Relaxed point defects in Y3GaO6 (Cmc21)

Each is one defect in a periodic cell, named by the atoms that it adds and removes. Nearby atoms may have rearranged, and its site needn't be the most stable one. Unless it was free, the lattice is the bulk crystal's, which may come from another functional.

One O vacancy (Ga8O47Y24, charge +2), loosely relaxed in r2SCAN:
79
Lattice="-8.845 0 5.4031 -8.845 0 -5.4031 0 -11.0942 0" pbc="T T T"
Ga -8.84 -3.335 -4.964
O -8.781 -5.039 -4.184
O -8.85 -7.931 -4.112
O -10.286 -2.643 -3.992
O -7.495 -2.396 -4.006
O -10.075 -10.913 -3.902
Y -9.008 -1.291 -2.571
Y -11.538 -9.925 -2.462
Y -7.112 -4.385 -2.45
Y -6.025 -9.847 -2.364
Y -10.532 -4.448 -2.444
Ga -8.837 -7.694 -2.281
Ga -13.201 -2.172 -2.328
Ga -4.417 -2.131 -2.288
O -8.844 -5.997 -1.5
O -13.268 -0.485 -1.508
O -4.42 -0.413 -1.516
O -13.273 -8.743 -1.418
O -4.424 -8.696 -1.385
O -8.844 -3.203 -1.365
O -7.427 -0.18 -1.443
O -10.219 -8.507 -1.318
O -7.438 -8.482 -1.307
O -14.613 -2.948 -1.34
O -11.824 -2.945 -1.33
O -5.816 -2.916 -1.33
O -3.013 -2.893 -1.316
O -11.838 -5.773 -1.228
O -14.681 -5.739 -1.231
O -5.847 -5.721 -1.228
O -3.016 -5.712 -1.227
O -10.3 -0.201 -1.194
Y -8.852 -9.964 -0.019
Y -13.226 -4.465 -0.015
Y -4.425 -4.401 0.004
Y -14.873 -1.298 0.12
Y -15.987 -6.688 0.247
Y -7.128 -6.72 0.245
Y -1.717 -6.676 0.244
Y -6.136 -1.189 0.208
Y -2.698 -1.169 0.241
Y -10.565 -6.759 0.25
Y -11.543 -1.223 0.268
Ga -13.352 -8.974 0.401
Ga -4.388 -8.962 0.446
Ga -8.823 -3.438 0.459
O -13.484 -10.681 1.201
O -4.345 -10.667 1.205
O -8.824 -5.134 1.232
O -8.853 -7.958 1.282
O -13.249 -2.427 1.293
O -4.433 -2.371 1.258
O -14.752 -8.222 1.403
O -11.945 -8.208 1.363
O -5.805 -8.195 1.388
O -2.981 -8.179 1.377
O -10.211 -2.616 1.409
O -7.431 -2.615 1.389
O -10.282 -10.921 1.473
O -7.416 -10.935 1.471
O -14.673 -5.351 1.468
O -11.818 -5.383 1.482
O -5.833 -5.376 1.477
O -3.002 -5.37 1.478
Y -13.264 -6.652 2.693
Y -4.423 -6.695 2.698
Y -8.846 -1.131 2.711
Y -11.554 -9.912 2.918
Y -7.129 -4.392 2.943
Y -6.148 -9.909 2.967
Y -10.55 -4.363 2.96
Ga -8.844 -7.623 3.086
O -8.86 -5.954 3.927
O -10.261 -8.437 4.038
O -8.816 -3.112 4.017
O -7.476 -8.44 4.058
O -10.287 -0.138 4.168
O -7.446 -0.096 4.4
Y -8.989 -9.828 5.294

One O vacancy (Ga8O47Y24, charge +1, atomic moments summing to 0.5 μB), relaxed in r2SCAN:
79
Lattice="-8.845 0 5.4031 -8.845 0 -5.4031 0 -11.0942 0" pbc="T T T"
Ga -8.836 -3.365 -4.978
O -8.807 -5.068 -4.193
O -8.848 -7.926 -4.111
O -10.257 -2.63 -4.005
O -7.468 -2.503 -4.01
O -10.171 -10.918 -3.914
Y -8.927 -1.214 -2.634
Y -11.547 -9.924 -2.462
Y -7.124 -4.377 -2.456
Y -6.083 -9.889 -2.418
Y -10.545 -4.411 -2.45
Ga -8.84 -7.691 -2.283
Ga -13.247 -2.155 -2.299
Ga -4.421 -2.14 -2.283
O -8.845 -5.989 -1.501
O -13.272 -0.457 -1.5
O -4.427 -0.429 -1.507
O -13.267 -8.724 -1.414
O -4.426 -8.709 -1.404
O -8.845 -3.174 -1.388
O -10.229 -8.492 -1.319
O -7.44 -8.48 -1.318
O -14.653 -2.929 -1.32
O -11.856 -2.938 -1.326
O -5.818 -2.924 -1.32
O -3.02 -2.912 -1.314
O -7.422 -0.175 -1.326
O -11.845 -5.752 -1.228
O -14.682 -5.733 -1.229
O -5.847 -5.726 -1.231
O -3.011 -5.725 -1.227
O -10.279 -0.191 -1.21
Y -8.848 -9.957 -0.007
Y -13.248 -4.433 -0.011
Y -4.424 -4.411 -0.002
Y -15.984 -6.7 0.245
Y -10.558 -6.734 0.248
Y -7.131 -6.718 0.246
Y -1.713 -6.696 0.243
Y -14.912 -1.224 0.194
Y -6.134 -1.18 0.229
Y -2.704 -1.173 0.247
Y -11.546 -1.199 0.257
Ga -13.297 -8.964 0.409
Ga -4.41 -8.961 0.426
Ga -8.83 -3.421 0.437
O -13.345 -10.671 1.199
O -4.385 -10.666 1.202
O -8.832 -5.121 1.212
O -8.849 -7.947 1.291
O -13.255 -2.408 1.297
O -4.43 -2.381 1.282
O -14.695 -8.187 1.385
O -11.896 -8.186 1.373
O -5.813 -8.183 1.384
O -3.007 -8.176 1.374
O -10.224 -2.622 1.396
O -7.438 -2.617 1.388
O -10.264 -10.921 1.477
O -7.422 -10.928 1.479
O -14.679 -5.357 1.472
O -11.838 -5.374 1.477
O -5.837 -5.37 1.475
O -3 -5.367 1.475
Y -13.267 -6.674 2.696
Y -4.423 -6.688 2.692
Y -8.844 -1.139 2.712
Y -11.561 -9.921 2.932
Y -7.133 -4.386 2.945
Y -6.139 -9.914 2.956
Y -10.555 -4.375 2.953
Ga -8.844 -7.666 3.108
O -8.855 -5.976 3.911
O -8.835 -3.141 4.004
O -10.247 -8.466 4.073
O -7.456 -8.46 4.074
O -10.275 -0.163 4.176
O -7.442 -0.141 4.292
Y -8.919 -9.892 5.347

One Y vacancy (Ga8O48Y23, charge -3), loosely relaxed in r2SCAN:
79
Lattice="-8.845 0 5.4031 -8.845 0 -5.4031 0 -11.0942 0" pbc="T T T"
Ga -8.904 -3.377 -4.973
O -9.01 -8.062 -4.054
O -9.04 -5.002 -4.106
O -7.482 -2.611 -4.031
O -10.284 -2.538 -4.015
O -10.261 -10.89 -3.936
O -7.405 -10.918 -3.917
Y -13.297 -6.658 -2.673
Y -8.85 -1.127 -2.72
Y -7.162 -4.488 -2.551
Y -11.519 -9.866 -2.463
Y -10.577 -4.365 -2.466
Y -6.097 -9.917 -2.444
Ga -8.796 -7.717 -2.308
Ga -4.45 -2.185 -2.284
Ga -13.286 -2.139 -2.288
O -8.808 -6.024 -1.513
O -4.445 -0.47 -1.507
O -13.252 -0.435 -1.513
O -13.257 -8.715 -1.397
O -4.385 -8.732 -1.387
O -8.855 -3.152 -1.415
O -10.201 -8.492 -1.287
O -7.44 -8.514 -1.281
O -14.585 -5.658 -1.265
O -5.854 -2.964 -1.33
O -14.683 -2.894 -1.312
O -11.883 -2.905 -1.326
O -3.038 -2.923 -1.31
O -11.789 -5.752 -1.242
O -5.866 -5.787 -1.211
O -3.02 -5.727 -1.213
O -10.262 -0.173 -1.231
O -7.443 -0.209 -1.217
Y -8.838 -9.963 0.003
Y -17.619 -9.872 -0.007
Y -13.284 -4.45 -0.008
Y -4.446 -4.451 -0.021
Y -10.518 -6.727 0.236
Y -11.562 -1.152 0.243
Y -6.146 -1.209 0.23
Y -2.73 -1.12 0.234
Y -7.157 -6.714 0.254
Y -1.575 -6.654 0.269
Y -14.971 -1.184 0.259
Ga -13.325 -8.903 0.439
Ga -4.394 -8.918 0.429
Ga -8.827 -3.41 0.408
O -8.836 -5.122 1.13
O -13.23 -10.661 1.168
O -4.396 -10.646 1.178
O -8.845 -7.943 1.301
O -13.245 -2.357 1.292
O -4.433 -2.38 1.288
O -11.837 -8.177 1.352
O -5.817 -8.17 1.377
O -3.024 -8.13 1.396
O -11.775 -5.39 1.446
O -10.229 -2.613 1.37
O -7.448 -2.635 1.401
O -10.247 -10.917 1.48
O -7.408 -10.942 1.466
O -5.889 -5.357 1.467
O -3.044 -5.339 1.476
O -14.593 -8.226 1.569
O -14.492 -5.148 1.599
Y -13.302 -6.65 2.641
Y -8.832 -1.141 2.712
Y -11.524 -9.867 2.931
Y -6.116 -9.941 2.943
Y -10.57 -4.398 2.935
Ga -8.816 -7.644 3.147
Y -7.146 -4.474 3.072
O -8.997 -5.902 3.752
O -7.508 -8.637 3.918
O -8.87 -3.134 4.014
O -10.248 -8.428 4.097
O -7.396 -0.246 4.18
O -10.254 -0.143 4.175

One Y vacancy (Ga8O48Y23, charge -2, atomic moments summing to 0.9 μB), loosely relaxed in r2SCAN:
79
Lattice="-8.845 0 5.4031 -8.845 0 -5.4031 0 -11.0942 0" pbc="T T T"
Ga -8.912 -3.363 -4.975
O -9.004 -8.054 -4.052
O -9.037 -4.992 -4.104
O -7.477 -2.625 -4.034
O -10.287 -2.536 -4.01
O -10.248 -10.885 -3.931
O -7.399 -10.923 -3.922
Y -13.252 -6.71 -2.68
Y -8.847 -1.121 -2.72
Y -7.209 -4.472 -2.554
Y -11.509 -9.875 -2.465
Y -10.586 -4.354 -2.479
Y -6.094 -9.926 -2.441
Ga -8.791 -7.71 -2.306
Ga -4.454 -2.174 -2.276
Ga -13.288 -2.133 -2.299
O -8.799 -6.008 -1.514
O -4.451 -0.468 -1.497
O -13.26 -0.44 -1.508
O -13.244 -8.714 -1.397
O -4.375 -8.725 -1.388
O -8.848 -3.166 -1.423
O -10.202 -8.474 -1.282
O -7.428 -8.497 -1.278
O -5.868 -5.753 -1.251
O -5.863 -2.976 -1.349
O -14.667 -2.931 -1.323
O -11.879 -2.895 -1.329
O -3.05 -2.925 -1.298
O -14.622 -5.694 -1.169
O -11.811 -5.731 -1.236
O -3.031 -5.73 -1.21
O -10.256 -0.166 -1.225
O -7.447 -0.204 -1.219
Y -17.619 -9.864 -0.005
Y -8.824 -9.948 0.006
Y -13.21 -4.389 -0.017
Y -4.437 -4.439 -0.01
Y -10.521 -6.724 0.24
Y -6.157 -1.209 0.229
Y -11.563 -1.132 0.247
Y -2.722 -1.106 0.238
Y -7.141 -6.72 0.258
Y -1.562 -6.659 0.263
Y -14.971 -1.185 0.255
Ga -13.311 -8.918 0.438
Ga -4.385 -8.927 0.428
Ga -8.84 -3.406 0.405
O -8.843 -5.115 1.138
O -13.218 -10.674 1.171
O -4.383 -10.646 1.183
O -8.836 -7.919 1.295
O -13.249 -2.388 1.3
O -4.436 -2.38 1.28
O -11.833 -8.172 1.361
O -5.801 -8.166 1.372
O -3.029 -8.118 1.41
O -14.589 -5.264 1.428
O -7.454 -2.65 1.407
O -10.244 -2.616 1.362
O -10.238 -10.906 1.477
O -7.408 -10.943 1.467
O -11.827 -5.381 1.464
O -5.872 -5.376 1.549
O -3.046 -5.354 1.48
O -14.583 -8.239 1.566
Y -13.292 -6.71 2.656
Y -8.836 -1.136 2.71
Y -11.509 -9.872 2.941
Y -6.114 -9.946 2.938
Y -10.592 -4.387 2.946
Ga -8.805 -7.638 3.146
Y -7.199 -4.44 3.057
O -8.987 -5.889 3.751
O -7.494 -8.628 3.918
O -8.881 -3.13 4.01
O -10.24 -8.418 4.093
O -7.396 -0.245 4.179
O -10.249 -0.146 4.172

One Ga vacancy (Ga7O48Y24, charge -3), loosely relaxed in r2SCAN:
79
Lattice="-8.845 0 5.4031 -8.845 0 -5.4031 0 -11.0942 0" pbc="T T T"
Ga -8.845 -3.406 -4.961
O -8.843 -7.985 -4.412
O -8.845 -5.079 -4.112
O -10.281 -10.886 -3.957
O -7.406 -10.886 -3.957
O -10.252 -2.607 -4.029
O -7.437 -2.607 -4.029
Y -8.844 -1.115 -2.736
Y -11.452 -9.797 -2.413
Y -6.232 -9.8 -2.412
Y -10.512 -4.409 -2.401
Y -7.176 -4.409 -2.401
Ga -13.272 -2.153 -2.294
Ga -4.418 -2.152 -2.294
O -13.275 -0.454 -1.517
O -4.417 -0.453 -1.518
O -13.289 -8.715 -1.416
O -4.396 -8.715 -1.416
O -8.844 -3.008 -1.413
O -14.662 -2.936 -1.321
O -11.881 -2.948 -1.329
O -5.807 -2.948 -1.328
O -3.027 -2.934 -1.321
O -10.255 -0.208 -1.269
O -7.433 -0.209 -1.268
O -14.704 -5.75 -1.213
O -11.879 -5.737 -1.229
O -5.807 -5.737 -1.229
O -2.983 -5.748 -1.212
O -10.386 -8.556 -1.059
O -7.298 -8.558 -1.059
O -8.842 -5.601 -1.141
Y -8.843 -9.871 -0.075
Y -13.288 -4.433 0.003
Y -4.4 -4.433 0.003
Y -10.509 -6.758 0.162
Y -7.179 -6.758 0.16
Y -11.524 -1.175 0.208
Y -6.164 -1.176 0.208
Y -14.96 -1.143 0.245
Y -2.728 -1.142 0.246
Y -16.023 -6.777 0.307
Y -1.663 -6.777 0.307
Ga -13.217 -8.954 0.405
Ga -4.47 -8.954 0.405
Ga -8.844 -3.514 0.38
O -13.204 -10.675 1.141
O -4.481 -10.675 1.14
O -8.843 -7.899 1.321
O -10.235 -2.643 1.344
O -7.454 -2.644 1.345
O -13.259 -2.389 1.284
O -4.43 -2.39 1.284
O -14.624 -8.175 1.374
O -3.062 -8.175 1.373
O -11.889 -8.147 1.43
O -5.797 -8.149 1.431
O -10.256 -10.929 1.456
O -7.431 -10.929 1.456
O -14.698 -5.357 1.498
O -11.851 -5.356 1.468
O -5.838 -5.357 1.468
O -2.99 -5.357 1.498
O -8.844 -5.052 1.458
Y -13.237 -6.675 2.69
Y -4.451 -6.676 2.69
Y -8.844 -1.147 2.652
Y -11.573 -9.948 2.913
Y -6.113 -9.949 2.914
Y -10.537 -4.409 2.953
Y -7.152 -4.41 2.953
Ga -8.842 -7.675 3.135
O -10.268 -8.497 4.006
O -7.417 -8.498 4.007
O -8.842 -6 3.986
O -8.844 -3.165 4.02
O -10.279 -0.217 4.147
O -7.41 -0.218 4.147
Y -8.843 -9.927 5.373

One Ga vacancy (Ga7O48Y24, charge -2, atomic moments summing to 0.8 μB), loosely relaxed in r2SCAN:
79
Lattice="-8.845 0 5.4031 -8.845 0 -5.4031 0 -11.0942 0" pbc="T T T"
Ga -8.844 -3.413 -4.976
O -8.844 -7.965 -4.417
O -8.843 -5.089 -4.124
O -10.245 -2.614 -4.029
O -7.443 -2.614 -4.029
O -10.271 -10.901 -3.939
O -7.417 -10.901 -3.939
Y -8.844 -1.127 -2.73
Y -10.577 -4.381 -2.457
Y -7.111 -4.381 -2.457
Y -11.461 -9.819 -2.413
Y -6.227 -9.818 -2.412
Ga -13.271 -2.141 -2.288
Ga -4.416 -2.141 -2.288
O -13.269 -0.448 -1.498
O -4.418 -0.448 -1.498
O -13.286 -8.713 -1.404
O -4.401 -8.712 -1.404
O -8.843 -3.147 -1.405
O -8.845 -5.78 -1.264
O -14.661 -2.936 -1.321
O -11.876 -2.932 -1.323
O -5.811 -2.933 -1.323
O -3.025 -2.936 -1.321
O -10.251 -0.224 -1.254
O -7.437 -0.225 -1.254
O -14.697 -5.737 -1.217
O -11.855 -5.728 -1.229
O -5.833 -5.728 -1.229
O -2.99 -5.737 -1.217
O -10.376 -8.547 -1.074
O -7.309 -8.55 -1.072
Y -8.843 -9.883 -0.071
Y -13.277 -4.424 -0.002
Y -4.411 -4.424 -0.002
Y -10.563 -6.807 0.206
Y -7.125 -6.808 0.205
Y -11.549 -1.146 0.228
Y -6.138 -1.147 0.228
Y -16.014 -6.779 0.292
Y -1.673 -6.78 0.292
Y -14.966 -1.145 0.251
Y -2.722 -1.145 0.25
Ga -13.24 -8.962 0.415
Ga -4.448 -8.962 0.415
Ga -8.843 -3.385 0.423
O -13.234 -10.675 1.168
O -4.453 -10.675 1.169
O -8.843 -5.066 1.241
O -8.844 -7.897 1.313
O -13.262 -2.389 1.291
O -4.425 -2.39 1.291
O -14.639 -8.176 1.383
O -11.907 -8.161 1.439
O -5.78 -8.161 1.44
O -3.048 -8.176 1.383
O -10.246 -2.608 1.38
O -7.441 -2.608 1.381
O -10.261 -10.908 1.464
O -7.426 -10.908 1.464
O -14.68 -5.364 1.484
O -11.851 -5.363 1.472
O -5.836 -5.364 1.472
O -3.007 -5.364 1.484
Y -13.245 -6.684 2.701
Y -4.443 -6.684 2.701
Y -8.844 -1.114 2.681
Y -11.576 -9.942 2.931
Y -6.112 -9.942 2.932
Y -10.549 -4.404 2.947
Y -7.138 -4.404 2.946
Ga -8.844 -7.677 3.128
O -8.844 -5.962 3.894
O -10.27 -8.483 4.009
O -7.418 -8.482 4.009
O -8.843 -3.165 4.006
O -10.276 -0.2 4.164
O -7.411 -0.2 4.165
Y -8.844 -9.917 5.395

One interstitial O atom (Ga8O49Y24, charge -2), loosely relaxed in r2SCAN:
81
Lattice="-8.845 0 5.4031 -8.845 0 -5.4031 0 -11.0942 0" pbc="T T T"
Ga -8.942 -3.479 -5.044
O -8.917 -5.172 -4.239
O -7.545 -2.731 -4.152
O -8.868 -7.916 -4.12
O -7.569 -10.668 -3.973
O -10.291 -2.678 -4.042
O -10.291 -10.94 -3.938
O -6.137 -1.15 -2.85
Y -8.683 -1.098 -2.718
Y -6.12 -10.055 -2.467
Y -11.547 -9.96 -2.461
Y -10.545 -4.375 -2.473
Y -7.097 -4.341 -2.448
Ga -8.825 -7.699 -2.293
Ga -13.283 -2.14 -2.257
Ga -4.606 -2.04 -2.3
O -8.837 -5.977 -1.523
O -13.248 -0.446 -1.465
O -13.248 -8.706 -1.401
O -4.43 -8.698 -1.395
O -8.813 -3.15 -1.423
O -3.12 -2.905 -1.377
O -10.242 -8.464 -1.329
O -7.441 -8.458 -1.318
O -14.668 -2.959 -1.315
O -11.866 -2.949 -1.341
O -4.246 -0.378 -1.305
O -14.695 -5.763 -1.231
O -5.829 -5.766 -1.24
O -11.843 -5.741 -1.238
O -3.001 -5.713 -1.24
O -10.256 -0.194 -1.238
O -5.823 -3.046 -1.127
O -7.523 -0.087 -1.075
Y -8.882 -9.937 0.029
Y -13.267 -4.415 -0.015
Y -4.421 -4.406 -0.006
Y -10.538 -6.703 0.233
Y -7.122 -6.734 0.227
Y -1.717 -6.71 0.235
Y -11.55 -1.186 0.243
Y -2.721 -1.19 0.237
Y -15.978 -6.744 0.255
Y -6.137 -1.158 0.25
Ga -13.214 -8.953 0.422
Ga -4.441 -8.973 0.426
Ga -8.802 -3.402 0.403
Y -14.988 -1.195 0.397
O -13.155 -10.639 1.208
O -8.834 -5.111 1.165
O -4.453 -10.633 1.296
O -8.839 -7.913 1.294
O -10.198 -2.614 1.346
O -13.126 -2.503 1.256
O -4.432 -2.372 1.325
O -14.619 -8.168 1.364
O -11.824 -8.161 1.386
O -5.825 -8.165 1.396
O -3.027 -8.178 1.367
O -7.434 -2.618 1.406
O -10.253 -10.927 1.495
O -7.421 -10.904 1.536
O -14.697 -5.373 1.475
O -11.854 -5.392 1.454
O -5.849 -5.372 1.478
O -3.01 -5.386 1.485
Y -13.268 -6.71 2.695
Y -4.423 -6.699 2.689
Y -8.818 -1.137 2.712
Y -10.645 -4.298 2.904
Y -11.571 -9.968 2.974
Y -6.117 -9.963 3.002
Y -7.152 -4.396 2.954
Ga -8.848 -7.676 3.113
O -8.828 -5.981 3.891
O -8.908 -3.19 3.943
O -10.264 -8.451 4.055
O -7.46 -8.476 4.074
O -10.238 -0.207 4.17
O -7.413 -0.209 4.216
Y -8.895 -9.941 5.366

One interstitial Y atom (Ga8O48Y25, charge +3), loosely relaxed in r2SCAN:
81
Lattice="-8.845 0 5.4031 -8.845 0 -5.4031 0 -11.0942 0" pbc="T T T"
Ga -9.052 -3.551 -4.906
O -8.749 -8.019 -4.063
O -8.93 -5.222 -4.126
O -7.19 -10.928 -4.041
O -10.411 -2.695 -4.002
O -10.247 -10.998 -3.9
O -7.689 -2.763 -3.86
Y -13.22 -6.693 -2.691
Y -8.93 -1.222 -2.629
Y -11.544 -9.942 -2.465
Y -7.181 -4.476 -2.381
Y -10.612 -4.387 -2.406
Y -6.083 -9.984 -2.314
Ga -4.504 -2.168 -2.349
Ga -13.28 -2.122 -2.304
Ga -8.837 -7.733 -2.247
O -4.492 -0.457 -1.565
O -4.357 -8.695 -1.453
O -13.439 -0.396 -1.524
O -13.185 -8.708 -1.364
O -8.762 -6.041 -1.427
O -14.62 -3.089 -1.441
O -3.084 -2.913 -1.364
O -7.423 -8.535 -1.309
O -8.903 -3.195 -1.348
O -5.852 -2.995 -1.349
O -11.904 -2.885 -1.304
O -7.486 -0.233 -1.289
O -10.258 -8.471 -1.241
O -14.634 -5.798 -1.211
O -11.794 -5.781 -1.156
O -5.767 -5.759 -1.212
O -2.927 -5.719 -1.183
O -10.34 -0.206 -1.209
Y -14.738 -10.002 -0.121
Y -8.899 -9.979 -0.034
Y -0.168 -9.997 0.032
Y -13.225 -4.457 -0.01
Y -4.391 -4.435 0.03
Y -15.425 -1.793 0.06
Y -7.036 -6.782 0.22
Y -6.227 -1.362 0.154
Y -2.787 -1.208 0.223
Ga -4.234 -8.931 0.348
Y -15.929 -6.7 0.275
Y -1.637 -6.719 0.285
Y -10.342 -6.556 0.322
Y -11.629 -1.155 0.286
Ga -12.653 -8.603 0.408
Ga -8.921 -3.408 0.467
O -4.373 -10.635 1.145
O -12.902 -10.387 1.1
O -14.4 -8.186 1.216
O -13.483 -2.298 1.211
O -5.661 -8.165 1.294
O -8.868 -5.099 1.281
O -4.489 -2.37 1.28
O -7.469 -11.022 1.352
O -2.889 -8.216 1.392
O -8.653 -7.99 1.359
O -7.504 -2.673 1.419
O -10.305 -2.608 1.437
O -10.219 -10.92 1.49
O -5.82 -5.415 1.479
O -3.001 -5.402 1.512
O -14.69 -5.348 1.497
O -11.818 -5.272 1.505
O -11.513 -7.966 1.609
Y -6.148 -9.941 2.47
Y -13.196 -6.619 2.743
Y -8.883 -1.158 2.675
Y -7.147 -4.502 2.917
Y -11.484 -9.919 2.955
Y -10.56 -4.34 2.99
Ga -8.737 -7.74 3.173
O -8.735 -6.043 3.967
O -7.296 -8.578 4.133
O -10.132 -8.515 4.144
O -8.714 -3.113 4.146
O -7.411 -0.178 4.132
O -10.296 -0.221 4.193

One interstitial Y atom (Ga8O48Y25, charge +2, atomic moments summing to 0.8 μB), loosely relaxed in r2SCAN:
81
Lattice="-8.845 0 5.4031 -8.845 0 -5.4031 0 -11.0942 0" pbc="T T T"
Ga -9.04 -3.542 -4.929
O -8.747 -8.008 -4.069
O -8.92 -5.212 -4.142
O -7.172 -10.932 -4.043
O -10.391 -2.681 -4.012
O -10.25 -10.989 -3.897
O -7.671 -2.755 -3.896
Y -13.219 -6.706 -2.688
Y -4.349 -6.638 -2.656
Y -8.919 -1.216 -2.638
Y -11.569 -9.945 -2.444
Y -7.171 -4.47 -2.394
Y -10.595 -4.388 -2.423
Y -6.082 -9.965 -2.321
Ga -8.825 -7.731 -2.257
Ga -4.498 -2.165 -2.336
Ga -13.272 -2.142 -2.294
O -4.49 -0.455 -1.556
O -13.344 -8.806 -1.55
O -4.37 -8.71 -1.433
O -8.77 -6.038 -1.439
O -8.89 -3.193 -1.361
O -14.633 -3.102 -1.437
O -3.083 -2.913 -1.357
O -13.403 -0.471 -1.431
O -10.237 -8.491 -1.277
O -7.422 -8.53 -1.301
O -5.854 -2.988 -1.347
O -11.896 -2.908 -1.302
O -7.478 -0.233 -1.293
O -14.645 -5.809 -1.22
O -5.778 -5.752 -1.213
O -11.781 -5.734 -1.196
O -2.937 -5.717 -1.18
O -10.328 -0.222 -1.212
Y -14.662 -9.962 -0.117
Y -8.9 -9.995 -0.038
Y -0.129 -10.009 0.033
Y -13.222 -4.477 -0.023
Y -4.396 -4.437 0.029
Y -15.359 -1.753 0.068
Y -7.07 -6.756 0.215
Y -6.217 -1.341 0.169
Y -2.778 -1.197 0.228
Y -15.934 -6.712 0.274
Y -1.643 -6.724 0.288
Y -10.419 -6.615 0.319
Y -11.629 -1.139 0.286
Ga -4.243 -8.944 0.363
Ga -12.585 -8.426 0.392
Ga -8.92 -3.421 0.457
O -12.852 -10.305 1.085
O -4.404 -10.645 1.167
O -5.678 -8.136 1.245
O -13.459 -2.293 1.227
O -7.478 -11.038 1.349
O -14.445 -8.197 1.261
O -8.88 -5.121 1.261
O -4.48 -2.374 1.287
O -2.9 -8.217 1.4
O -8.637 -8.022 1.366
O -7.494 -2.691 1.406
O -10.299 -2.618 1.427
O -10.208 -10.937 1.497
O -5.825 -5.41 1.48
O -3.003 -5.399 1.5
O -14.695 -5.348 1.489
O -11.833 -5.272 1.498
O -11.44 -7.961 1.851
Y -6.209 -9.85 2.469
Y -8.873 -1.171 2.678
Y -7.16 -4.51 2.916
Y -11.483 -9.912 2.958
Y -10.563 -4.35 2.984
Ga -8.796 -7.748 3.175
O -8.764 -6.046 3.953
O -7.341 -8.57 4.145
O -8.759 -3.147 4.105
O -7.384 -0.177 4.129
O -10.133 -8.534 4.211
O -10.269 -0.24 4.202

One interstitial Ga atom (Ga9O48Y24, charge +3), loosely relaxed in r2SCAN:
81
Lattice="-8.845 0 5.4031 -8.845 0 -5.4031 0 -11.0942 0" pbc="T T T"
Ga -8.879 -3.384 -4.945
O -8.83 -5.079 -4.159
O -8.842 -7.9 -4.055
O -10.277 -2.647 -3.974
O -7.49 -2.566 -3.967
O -10.368 -11.013 -3.864
O -7.514 -10.623 -3.909
Y -13.254 -6.682 -2.685
Y -4.395 -6.635 -2.657
Y -8.875 -1.163 -2.653
Y -11.555 -9.949 -2.39
Y -10.527 -4.428 -2.42
Y -7.124 -4.372 -2.393
Y -6.113 -9.953 -2.269
Ga -13.206 -2.192 -2.315
Ga -4.402 -2.154 -2.304
Ga -8.854 -7.698 -2.224
O -4.395 -0.398 -1.654
O -13.179 -0.469 -1.619
O -13.286 -8.721 -1.441
O -4.412 -8.675 -1.43
O -8.823 -5.992 -1.443
O -8.843 -3.149 -1.362
O -7.454 -8.496 -1.262
O -11.85 -2.989 -1.307
O -14.627 -2.939 -1.334
O -5.793 -2.92 -1.322
O -3.018 -2.926 -1.324
O -10.247 -8.489 -1.237
O -11.81 -5.8 -1.183
O -14.657 -5.724 -1.202
O -5.826 -5.734 -1.201
O -2.985 -5.728 -1.204
O -10.233 -0.191 -1.193
O -7.424 -0.217 -1.209
Y -8.867 -9.969 0.043
Y -13.204 -4.471 0.008
Y -4.413 -4.433 0.021
Y -0.405 -9.885 0.133
Ga -15.377 -9.648 0.208
Y -14.975 -1.408 0.203
Y -11.512 -1.266 0.203
Y -10.449 -6.67 0.306
Y -7.097 -6.733 0.274
Y -1.699 -6.67 0.285
Y -16.033 -6.534 0.286
Y -6.183 -1.274 0.257
Y -2.767 -1.259 0.256
Ga -4.36 -8.95 0.389
Ga -13.025 -8.808 0.351
Ga -8.835 -3.43 0.455
O -13.676 -10.527 0.898
O -4.5 -10.691 1.088
O -14.662 -8.168 1.213
O -8.833 -5.126 1.246
O -2.923 -8.268 1.346
O -13.246 -2.373 1.27
O -4.445 -2.439 1.277
O -5.747 -8.174 1.378
O -8.758 -7.982 1.392
O -10.213 -2.617 1.427
O -7.456 -2.645 1.435
O -7.486 -10.987 1.522
O -10.362 -10.935 1.493
O -11.786 -8.166 1.465
O -11.809 -5.369 1.51
O -5.826 -5.381 1.499
O -2.997 -5.391 1.511
O -14.667 -5.326 1.517
Y -6.037 -9.981 2.734
Y -8.898 -1.147 2.72
Y -7.116 -4.392 2.948
Y -11.54 -9.921 2.998
Y -10.532 -4.378 2.984
Ga -8.772 -7.707 3.197
O -8.793 -6.003 3.96
O -8.805 -3.119 4.044
O -10.225 -8.46 4.102
O -10.282 -0.192 4.222
O -7.358 -8.479 4.279
O -7.25 -11.033 4.356
